Relaxed structures from a DFT study of the (31-41) twin boundary in hcp Ti

They can include metastable forms and reference structures, such as a clean host or a free molecule. Learned potentials proposed many of the starting structures, and made any amorphous part.

One form of the boundary (Ti72), relaxed in r2SCAN:
72
Lattice="5.4893 0 0 0.0058 9.0467 0 0 0 25.2854" pbc="T T T"
Ti 0.981 1.414 0.226
Ti 2.194 7.871 0.515
Ti 2.533 3.785 1.032
Ti 3.742 1.185 1.102
Ti 4.045 6.077 1.594
Ti 5.36 3.503 1.93
Ti 0.129 8.608 2.343
Ti 1.284 5.996 2.494
Ti 1.783 1.666 3.012
Ti 3.105 7.945 3.364
Ti 3.296 4.426 3.642
Ti 4.493 1.699 4.065
Ti 0.83 3.606 4.667
Ti 5.156 6.27 4.844
Ti 1.025 8.899 4.872
Ti 2.443 6.326 5.693
Ti 3.981 8.567 5.836
Ti 3.978 4.044 6.145
Ti 2.44 1.803 6.289
Ti 5.153 1.746 7.137
Ti 1.022 4.376 7.11
Ti 0.833 8.129 7.315
Ti 4.496 6.222 7.916
Ti 3.299 8.949 8.339
Ti 3.102 3.422 8.618
Ti 1.786 6.189 8.969
Ti 1.281 1.472 9.487
Ti 0.126 4.085 9.638
Ti 5.363 8.027 10.052
Ti 4.042 1.553 10.388
Ti 3.745 5.708 10.879
Ti 2.536 8.309 10.95
Ti 2.191 3.348 11.466
Ti 0.984 5.937 11.756
Ti 0.584 0.948 12.234
Ti 4.908 3.575 12.39
Ti 4.514 7.633 12.868
Ti 3.301 1.176 13.158
Ti 2.962 5.261 13.674
Ti 1.753 7.862 13.745
Ti 1.45 2.97 14.237
Ti 0.135 5.543 14.572
Ti 5.366 0.438 14.986
Ti 4.211 3.051 15.137
Ti 3.712 7.381 15.655
Ti 2.39 1.102 16.006
Ti 2.199 4.621 16.285
Ti 1.002 7.348 16.708
Ti 4.665 5.441 17.309
Ti 4.47 0.147 17.514
Ti 0.339 2.777 17.487
Ti 3.052 2.72 18.335
Ti 1.514 0.48 18.479
Ti 1.517 5.003 18.788
Ti 3.055 7.244 18.932
Ti 4.473 4.671 19.752
Ti 0.342 7.3 19.78
Ti 4.662 0.918 19.957
Ti 0.999 2.824 20.559
Ti 2.196 0.098 20.982
Ti 2.393 5.625 21.26
Ti 3.709 2.858 21.612
Ti 4.214 7.574 22.13
Ti 5.369 4.962 22.281
Ti 0.132 1.02 22.694
Ti 1.453 7.493 23.03
Ti 1.75 3.339 23.522
Ti 2.959 0.738 23.593
Ti 3.304 5.699 24.109
Ti 4.511 3.11 24.398
Ti 4.911 8.099 24.876
Ti 0.587 5.471 25.033

One form of the boundary (Ti72), relaxed in r2SCAN:
72
Lattice="5.4893 0 0 0.0058 9.0467 0 0 0 25.2858" pbc="T T T"
Ti 0.126 4.085 0.203
Ti 1.28 1.473 0.354
Ti 1.785 6.19 0.872
Ti 3.102 3.422 1.223
Ti 3.299 8.949 1.502
Ti 4.495 6.223 1.924
Ti 0.833 8.129 2.526
Ti 5.152 1.746 2.703
Ti 1.022 4.376 2.731
Ti 2.44 1.803 3.552
Ti 3.978 4.044 3.696
Ti 3.981 8.567 4.004
Ti 2.443 6.326 4.149
Ti 5.155 6.27 4.997
Ti 1.025 8.899 4.97
Ti 0.83 3.606 5.174
Ti 4.492 1.7 5.776
Ti 3.296 4.426 6.199
Ti 3.105 7.945 6.478
Ti 1.783 1.666 6.829
Ti 1.283 5.996 7.347
Ti 0.129 8.608 7.498
Ti 5.36 3.504 7.911
Ti 4.045 6.077 8.248
Ti 3.742 1.185 8.739
Ti 2.533 3.785 8.81
Ti 2.194 7.871 9.326
Ti 0.981 1.414 9.615
Ti 0.587 5.472 10.094
Ti 4.911 8.099 10.25
Ti 4.511 3.109 10.728
Ti 3.304 5.699 11.018
Ti 2.96 0.738 11.534
Ti 1.75 3.339 11.605
Ti 1.453 7.493 12.096
Ti 0.132 1.02 12.432
Ti 5.369 4.962 12.846
Ti 4.215 7.574 12.997
Ti 3.71 2.857 13.515
Ti 2.393 5.625 13.866
Ti 2.196 0.098 14.145
Ti 1 2.824 14.567
Ti 4.662 0.917 15.169
Ti 0.343 7.3 15.346
Ti 4.473 4.671 15.374
Ti 3.056 7.244 16.195
Ti 1.517 5.003 16.339
Ti 1.514 0.48 16.647
Ti 3.053 2.72 16.791
Ti 4.471 0.147 17.612
Ti 0.34 2.777 17.64
Ti 4.665 5.441 17.817
Ti 1.003 7.347 18.419
Ti 2.199 4.621 18.842
Ti 2.39 1.101 19.12
Ti 3.713 7.38 19.472
Ti 4.212 3.051 19.99
Ti 5.366 0.439 20.141
Ti 0.135 5.543 20.554
Ti 1.45 2.97 20.89
Ti 1.753 7.862 21.381
Ti 2.963 5.261 21.453
Ti 3.301 1.176 21.969
Ti 4.514 7.633 22.258
Ti 4.908 3.575 22.737
Ti 0.584 0.948 22.893
Ti 0.984 5.937 23.371
Ti 2.191 3.348 23.661
Ti 3.745 5.708 24.248
Ti 2.536 8.309 24.177
Ti 4.042 1.554 24.739
Ti 5.363 8.027 25.075

One form of the boundary (Ti76), relaxed in r2SCAN:
76
Lattice="5.4893 0 0 0.0058 9.0467 0 0 0 26.6837" pbc="T T T"
Ti 2.98 4.682 0.304
Ti 4.145 2.036 0.488
Ti 4.485 7.189 0.953
Ti 0.215 4.58 1.202
Ti 0.612 0.409 1.775
Ti 1.782 6.854 1.795
Ti 2.072 2.755 2.281
Ti 3.41 0.196 2.661
Ti 3.673 5.276 3.065
Ti 4.807 2.668 3.172
Ti 5.318 7.384 3.715
Ti 1.148 4.612 4.068
Ti 1.33 1.12 4.363
Ti 2.527 7.421 4.726
Ti 4.356 0.26 5.389
Ti 3.213 2.938 5.547
Ti 4.566 5.584 5.585
Ti 0.499 3.009 6.393
Ti 2.036 5.239 6.538
Ti 2.027 0.73 6.87
Ti 0.519 7.529 6.986
Ti 4.569 1.055 7.807
Ti 3.237 7.465 7.837
Ti 4.378 4.793 8.011
Ti 2.543 2.908 8.649
Ti 1.345 5.656 9.036
Ti 1.153 0.077 9.324
Ti 5.336 2.857 9.669
Ti 4.818 7.2 10.225
Ti 3.675 0.764 10.326
Ti 3.427 4.72 10.728
Ti 2.085 7.28 11.116
Ti 1.791 2.341 11.6
Ti 0.625 4.939 11.616
Ti 0.226 0.064 12.186
Ti 4.495 2.669 12.438
Ti 4.158 6.565 12.905
Ti 2.99 0.164 13.085
Ti 2.516 4.365 13.646
Ti 1.35 7.01 13.83
Ti 1.01 1.858 14.295
Ti 5.28 4.466 14.544
Ti 3.713 2.192 15.137
Ti 4.884 8.637 15.117
Ti 3.423 6.292 15.623
Ti 2.085 8.851 16.003
Ti 1.823 3.771 16.407
Ti 0.688 6.379 16.514
Ti 0.177 1.663 17.057
Ti 4.347 4.434 17.41
Ti 4.165 7.927 17.705
Ti 2.968 1.625 18.068
Ti 1.139 8.787 18.731
Ti 0.929 3.463 18.927
Ti 2.282 6.109 18.889
Ti 4.997 6.037 19.735
Ti 3.459 3.807 19.879
Ti 3.469 8.317 20.211
Ti 4.976 1.518 20.328
Ti 0.926 7.992 21.149
Ti 2.258 1.582 21.179
Ti 1.117 4.254 21.353
Ti 2.952 6.138 21.991
Ti 4.15 3.391 22.378
Ti 4.342 8.969 22.666
Ti 0.16 6.189 23.011
Ti 0.677 1.847 23.567
Ti 1.82 8.283 23.668
Ti 2.068 4.327 24.07
Ti 3.41 1.767 24.458
Ti 3.704 6.706 24.942
Ti 4.87 4.108 24.958
Ti 5.269 8.983 25.528
Ti 1.001 6.378 25.78
Ti 1.337 2.482 26.247
Ti 2.505 8.882 26.427

One form of the boundary (Ti76), relaxed in r2SCAN:
76
Lattice="5.4893 0 0 0.0058 9.0467 0 0 0 26.8669" pbc="T T T"
Ti 2.713 6.926 0.136
Ti 3.968 4.344 0.349
Ti 4.268 0.179 0.763
Ti 0.04 6.644 0.975
Ti 0.369 2.642 1.506
Ti 1.519 0.044 1.727
Ti 1.922 4.893 2.181
Ti 3.186 2.298 2.351
Ti 3.532 7.434 2.797
Ti 4.625 4.864 3.292
Ti 5.107 0.54 3.742
Ti 0.889 7.01 3.76
Ti 1.101 3.062 4.11
Ti 2.439 0.485 4.645
Ti 3.879 2.819 5.054
Ti 2.474 5.157 5.306
Ti 4.087 7.334 5.367
Ti 5.35 4.993 6.329
Ti 4.878 0.696 6.519
Ti 1.263 7.592 6.515
Ti 1.546 2.536 6.578
Ti 4.005 3.068 8.03
Ti 2.136 5.219 8.026
Ti 4.294 7.06 7.967
Ti 2.602 0.469 8.216
Ti 5.216 0.633 9.239
Ti 1.339 2.811 9.178
Ti 1.138 7.342 9.491
Ti 5.186 5.008 9.901
Ti 3.849 7.586 10.435
Ti 3.63 2.487 10.785
Ti 2.365 5.063 10.803
Ti 1.878 0.341 11.253
Ti 0.785 2.91 11.748
Ti 0.444 6.821 12.194
Ti 4.663 0.369 12.364
Ti 4.267 4.567 12.818
Ti 3.117 7.165 13.039
Ti 2.782 2.12 13.57
Ti 1.527 4.703 13.782
Ti 1.227 8.867 14.196
Ti 5.455 2.403 14.409
Ti 5.126 6.405 14.94
Ti 3.976 9.003 15.16
Ti 3.574 4.154 15.615
Ti 2.309 6.749 15.784
Ti 1.963 1.613 16.231
Ti 0.87 4.183 16.725
Ti 4.606 2.037 17.193
Ti 0.388 8.507 17.176
Ti 4.394 5.984 17.543
Ti 3.056 8.562 18.078
Ti 1.616 6.228 18.487
Ti 3.021 3.89 18.74
Ti 1.408 1.713 18.8
Ti 0.145 4.054 19.762
Ti 4.232 1.455 19.949
Ti 3.949 6.51 20.012
Ti 0.617 8.351 19.952
Ti 1.202 1.987 21.4
Ti 3.359 3.828 21.46
Ti 1.49 5.978 21.463
Ti 2.893 8.577 21.65
Ti 4.156 6.236 22.612
Ti 0.279 8.413 22.672
Ti 4.357 1.704 22.925
Ti 0.309 4.039 23.334
Ti 1.647 1.461 23.869
Ti 3.13 3.983 24.236
Ti 1.865 6.56 24.219
Ti 3.617 8.706 24.687
Ti 4.711 6.136 25.182
Ti 5.051 2.225 25.628
Ti 0.832 8.678 25.797
Ti 1.229 4.48 26.252
Ti 2.378 1.882 26.472

The cleaved cell (Ti76, net moment 3.4 μB), relaxed in r2SCAN:
76
Lattice="5.4893 0 0 0.0058 9.0467 0 0 0 39.6837" pbc="T T F"
Ti 4.76 5.594 7.048
Ti 3.885 8.519 7.126
Ti 3.2 3.174 7.576
Ti 2.107 6.025 7.677
Ti 1.486 0.712 8.22
Ti 0.495 3.469 8.398
Ti 0.064 7.521 8.987
Ti 4.291 1.053 9.117
Ti 3.917 5.019 9.597
Ti 2.842 7.719 9.689
Ti 2.363 2.695 10.344
Ti 1.209 5.365 10.372
Ti 0.861 0.334 10.984
Ti 5.152 2.964 11.136
Ti 4.731 6.989 11.716
Ti 3.596 0.591 11.858
Ti 3.172 4.618 12.361
Ti 1.973 7.244 12.522
Ti 1.587 2.204 13.114
Ti 0.455 4.838 13.185
Ti 0.041 8.939 13.815
Ti 4.338 2.513 13.946
Ti 3.981 6.464 14.446
Ti 2.792 0.055 14.63
Ti 2.349 4.182 15.218
Ti 1.204 6.84 15.321
Ti 0.856 1.738 15.874
Ti 5.104 4.333 16.056
Ti 4.686 8.457 16.634
Ti 3.585 2.031 16.671
Ti 3.24 6.142 17.132
Ti 1.839 8.728 17.556
Ti 1.65 3.581 17.935
Ti 0.531 6.215 17.996
Ti 5.388 1.551 18.778
Ti 4.209 4.378 18.934
Ti 3.996 7.719 19.157
Ti 2.671 1.481 19.546
Ti 0.972 8.594 20.276
Ti 2.097 5.983 20.418
Ti 0.836 3.472 20.486
Ti 3.578 3.478 21.265
Ti 4.842 5.975 21.346
Ti 3.701 8.578 21.479
Ti 5.393 1.474 22.2
Ti 1.229 7.736 22.606
Ti 1.456 4.369 22.821
Ti 2.619 1.545 22.954
Ti 4.383 3.572 23.817
Ti 3.252 6.219 23.757
Ti 4.559 8.73 24.199
Ti 0.467 6.138 24.614
Ti 0.833 2.021 25.083
Ti 1.916 8.441 25.148
Ti 2.339 4.34 25.694
Ti 3.594 1.739 25.869
Ti 3.937 6.837 26.445
Ti 5.068 4.168 26.537
Ti 0.005 0.055 27.145
Ti 1.211 6.467 27.32
Ti 1.605 2.525 27.77
Ti 2.745 8.931 27.95
Ti 3.187 4.865 28.567
Ti 4.362 2.22 28.65
Ti 4.696 7.259 29.253
Ti 0.392 4.589 29.365
Ti 0.86 0.594 29.972
Ti 1.917 6.937 30.071
Ti 2.331 2.933 30.532
Ti 3.575 0.365 30.694
Ti 4.009 5.406 31.273
Ti 4.991 2.637 31.436
Ti 0.124 7.921 31.988
Ti 1.249 5.055 32.081
Ti 1.891 1.359 32.535
Ti 2.773 7.484 32.636

The cleaved cell (Ti76, net moment 7.4 μB), relaxed in r2SCAN:
76
Lattice="5.4893 0 0 0.0058 9.0467 0 0 0 39.6837" pbc="T T F"
Ti 1.566 5.858 6.887
Ti 1.021 0.216 7.377
Ti 0.023 3.25 7.49
Ti 4.801 7.079 7.978
Ti 3.819 0.818 8.143
Ti 3.333 4.681 8.677
Ti 2.158 7.323 8.89
Ti 1.798 2.338 9.324
Ti 0.618 4.993 9.47
Ti 0.211 8.99 10.007
Ti 4.557 2.618 10.173
Ti 4.178 6.589 10.754
Ti 3.008 0.21 10.853
Ti 2.56 4.286 11.435
Ti 1.415 6.943 11.651
Ti 1.027 1.843 12.073
Ti 5.306 4.457 12.352
Ti 3.74 2.149 12.934
Ti 4.915 8.578 12.879
Ti 3.436 6.227 13.482
Ti 2.136 8.829 13.754
Ti 1.858 3.732 14.21
Ti 0.698 6.363 14.338
Ti 0.222 1.597 14.839
Ti 4.397 4.347 15.218
Ti 4.187 7.916 15.522
Ti 3.013 1.583 15.9
Ti 1.188 8.732 16.526
Ti 0.955 3.394 16.735
Ti 2.335 6.043 16.664
Ti 5.064 5.984 17.518
Ti 3.486 3.775 17.722
Ti 3.495 8.247 18.037
Ti 5.001 1.46 18.126
Ti 2.274 1.522 18.998
Ti 0.94 7.94 18.97
Ti 1.116 4.193 19.176
Ti 2.96 6.06 19.765
Ti 4.176 3.313 20.21
Ti 4.364 8.916 20.476
Ti 0.168 6.126 20.824
Ti 0.696 1.773 21.388
Ti 1.853 8.196 21.483
Ti 2.087 4.264 21.892
Ti 3.427 1.697 22.263
Ti 4.894 4.018 22.791
Ti 3.725 6.615 22.765
Ti 5.28 8.916 23.343
Ti 1.021 6.315 23.589
Ti 1.375 2.378 24.082
Ti 2.53 8.783 24.221
Ti 2.98 4.629 24.82
Ti 4.153 2.013 24.974
Ti 4.516 7.096 25.461
Ti 0.227 4.465 25.657
Ti 0.606 0.383 26.224
Ti 1.794 6.801 26.326
Ti 2.116 2.729 26.901
Ti 3.351 0.136 27.05
Ti 3.778 5.181 27.597
Ti 4.833 2.545 27.745
Ti 5.317 7.494 28.243
Ti 1.121 4.859 28.447
Ti 1.363 0.893 28.932
Ti 2.527 7.339 29.144
Ti 4.13 0.543 29.843
Ti 3.027 3.123 30.038
Ti 4.478 5.66 30.207
Ti 0.338 3.038 30.496
Ti 0.482 7.95 31.031
Ti 1.742 5.43 31.187
Ti 1.983 1.067 31.635
Ti 3.286 7.59 31.929
Ti 4.533 1.644 32.367
Ti 4.463 4.61 32.471
Ti 2.039 3.318 32.797

The cleaved cell (Ti76, net moment 1.8 μB), relaxed in r2SCAN under constraints:
76
Lattice="5.4893 0 0 0.0058 9.0467 0 0 0 39.6837" pbc="T T F"
Ti 4.918 5.732 7.04
Ti 4.039 8.66 7.122
Ti 3.364 3.305 7.568
Ti 2.267 6.162 7.676
Ti 1.646 0.858 8.218
Ti 0.654 3.613 8.396
Ti 0.223 7.66 8.976
Ti 4.454 1.191 9.116
Ti 4.075 5.158 9.59
Ti 3.003 7.858 9.688
Ti 2.525 2.838 10.329
Ti 1.364 5.51 10.377
Ti 1.02 0.468 10.982
Ti 5.315 3.107 11.133
Ti 4.889 7.142 11.716
Ti 3.751 0.74 11.86
Ti 3.331 4.758 12.347
Ti 2.138 7.376 12.536
Ti 1.753 2.362 13.111
Ti 0.605 4.995 13.192
Ti 0.214 0.032 13.789
Ti 4.494 2.661 13.944
Ti 4.14 6.615 14.465
Ti 2.975 0.205 14.628
Ti 2.516 4.365 15.186
Ti 1.35 7.01 15.37
Ti 1.01 1.858 15.835
Ti 5.28 4.466 16.084
Ti 3.713 2.192 16.678
Ti 4.884 8.637 16.657
Ti 3.423 6.292 17.163
Ti 2.085 8.851 17.543
Ti 1.823 3.771 17.947
Ti 0.688 6.379 18.054
Ti 0.177 1.663 18.598
Ti 4.347 4.434 18.951
Ti 4.165 7.927 19.245
Ti 2.968 1.625 19.609
Ti 1.139 8.787 20.272
Ti 2.282 6.109 20.43
Ti 0.929 3.463 20.468
Ti 4.997 6.037 21.276
Ti 3.459 3.807 21.42
Ti 3.469 8.317 21.752
Ti 4.976 1.518 21.868
Ti 2.258 1.582 22.719
Ti 0.926 7.992 22.69
Ti 1.117 4.254 22.893
Ti 2.952 6.138 23.531
Ti 4.15 3.391 23.919
Ti 4.342 8.969 24.207
Ti 0.16 6.189 24.551
Ti 0.677 1.847 25.107
Ti 1.82 8.283 25.209
Ti 2.068 4.327 25.611
Ti 3.41 1.767 25.999
Ti 4.87 4.108 26.499
Ti 3.704 6.706 26.483
Ti 5.269 8.983 27.069
Ti 1.001 6.378 27.321
Ti 1.337 2.482 27.788
Ti 2.505 8.882 27.968
Ti 2.959 4.744 28.518
Ti 4.148 2.104 28.695
Ti 4.478 7.19 29.241
Ti 0.161 4.528 29.368
Ti 0.623 0.473 29.989
Ti 1.713 6.831 30.06
Ti 2.077 2.837 30.53
Ti 3.336 0.265 30.733
Ti 3.764 5.284 31.263
Ti 4.754 2.558 31.457
Ti 5.386 7.775 31.962
Ti 1.01 4.93 32.107
Ti 1.621 1.262 32.545
Ti 2.553 7.372 32.643

The cleaved cell (Ti76, net moment 7.4 μB), relaxed in r2SCAN under constraints:
76
Lattice="5.4893 0 0 0.0058 9.0467 0 0 0 39.6837" pbc="T T F"
Ti 1.516 5.895 6.89
Ti 0.98 0.258 7.385
Ti 0.004 3.267 7.51
Ti 4.768 7.134 7.994
Ti 3.769 0.87 8.159
Ti 3.296 4.71 8.671
Ti 2.115 7.364 8.891
Ti 1.76 2.381 9.37
Ti 0.585 5.034 9.464
Ti 0.174 0.004 10.012
Ti 4.512 2.66 10.202
Ti 4.137 6.616 10.747
Ti 2.977 0.231 10.873
Ti 2.516 4.365 11.457
Ti 1.35 7.01 11.64
Ti 1.01 1.858 12.105
Ti 5.28 4.466 12.355
Ti 3.713 2.192 12.948
Ti 4.884 8.637 12.928
Ti 3.423 6.292 13.433
Ti 2.085 8.851 13.813
Ti 1.823 3.771 14.217
Ti 0.688 6.379 14.325
Ti 0.177 1.663 14.868
Ti 4.347 4.434 15.221
Ti 4.165 7.927 15.515
Ti 2.968 1.625 15.879
Ti 1.139 8.787 16.542
Ti 0.929 3.463 16.738
Ti 2.282 6.109 16.7
Ti 4.997 6.037 17.546
Ti 3.459 3.807 17.69
Ti 3.469 8.317 18.022
Ti 4.976 1.518 18.139
Ti 2.258 1.582 18.99
Ti 0.926 7.992 18.96
Ti 1.117 4.254 19.164
Ti 2.952 6.138 19.801
Ti 4.15 3.391 20.189
Ti 4.342 8.969 20.477
Ti 0.16 6.189 20.821
Ti 0.677 1.847 21.378
Ti 1.82 8.283 21.479
Ti 2.068 4.327 21.881
Ti 3.41 1.767 22.269
Ti 4.87 4.108 22.769
Ti 3.704 6.706 22.753
Ti 5.269 8.983 23.339
Ti 1.001 6.378 23.591
Ti 1.337 2.482 24.058
Ti 2.505 8.882 24.238
Ti 2.962 4.709 24.82
Ti 4.127 2.091 24.969
Ti 4.492 7.177 25.455
Ti 0.208 4.548 25.658
Ti 0.58 0.47 26.228
Ti 1.767 6.887 26.318
Ti 2.09 2.805 26.89
Ti 3.327 0.215 27.057
Ti 3.755 5.267 27.59
Ti 4.807 2.632 27.744
Ti 5.297 7.573 28.241
Ti 1.102 4.934 28.444
Ti 1.339 0.978 28.93
Ti 2.506 7.419 29.144
Ti 4.11 0.619 29.849
Ti 3.004 3.197 30.036
Ti 4.456 5.738 30.2
Ti 0.318 3.121 30.502
Ti 0.462 8.025 31.028
Ti 1.721 5.507 31.183
Ti 1.958 1.139 31.634
Ti 3.267 7.667 31.931
Ti 4.506 1.716 32.367
Ti 4.449 4.692 32.468
Ti 2.032 3.393 32.793
